Relaxed point defects in ThPd6Na (P4/mmm)

Each is one defect in a periodic cell, named by the atoms that it adds and removes. Nearby atoms may have rearranged, and its site needn't be the most stable one. Unless it was free, the lattice is the bulk crystal's, which may come from another functional.

One interstitial He atom (HeNa8Pd48Th8), relaxed in r2SCAN with the lattice free:
65
Lattice="5.8149 5.8149 8.1694 5.8149 -5.8149 8.1695 23.2597 0 16.3389" pbc="T T T"
Na 2.902 -2.898 4.077
Pd 2.902 -0.005 4.07
Pd 8.717 0.024 8.176
Pd 5.805 2.917 8.158
He 8.717 -2.898 10.208
Pd 10.274 -1.341 10.208
Pd 7.279 1.499 10.208
Pd 10.154 1.499 10.208
Pd 7.279 4.334 10.208
Pd 10.154 4.334 10.208
Pd 11.638 -2.898 12.239
Na 14.531 -2.898 12.247
Pd 8.717 0.024 12.239
Th 11.649 0.034 12.273
Pd 14.531 0.013 12.258
Th 17.414 0.034 12.273
Pd 11.628 2.917 12.258
Na 14.531 2.917 12.261
Th 11.649 5.8 12.273
Pd 13.101 -4.328 14.292
Pd 15.962 -4.328 14.292
Pd 13.101 -1.468 14.292
Pd 15.962 -1.468 14.292
Pd 13.097 1.483 14.309
Pd 15.966 1.483 14.309
Pd 13.097 4.351 14.309
Pd 15.966 4.351 14.309
Na 14.531 -2.898 16.338
Pd 17.443 -2.898 16.327
Pd 14.531 -0.005 16.346
Th 17.464 -0.015 16.312
Pd 20.346 0.006 16.327
Na 14.531 2.917 16.302
Pd 17.453 2.917 16.346
Pd 18.919 -4.325 18.377
Pd 21.774 -4.325 18.377
Pd 18.919 -1.471 18.377
Pd 21.774 -1.471 18.377
Pd 16.089 1.36 18.377
Pd 24.604 1.36 18.377
Pd 18.929 1.479 18.377
Pd 21.764 1.479 18.377
Pd 18.929 4.355 18.377
Pd 21.764 4.355 18.377
Pd 23.25 -2.898 20.427
Pd 20.346 0.006 20.427
Th 23.229 -0.015 20.442
Pd 23.24 2.917 20.409
Na 26.161 2.917 20.453
Pd 24.727 1.483 22.446
Pd 27.596 1.483 22.446
Pd 24.727 4.351 22.446
Pd 27.596 4.351 22.446
Pd 24.731 -4.328 22.462
Pd 27.591 -4.328 22.462
Pd 24.731 -1.468 22.462
Pd 27.591 -1.468 22.462
Na 26.161 -2.898 24.507
Pd 29.055 -2.898 24.515
Th 23.279 0.034 24.482
Pd 26.161 0.013 24.496
Th 29.044 0.034 24.482
Na 26.161 2.917 24.494
Th 29.044 5.8 24.482
Pd 30.419 -1.341 26.547
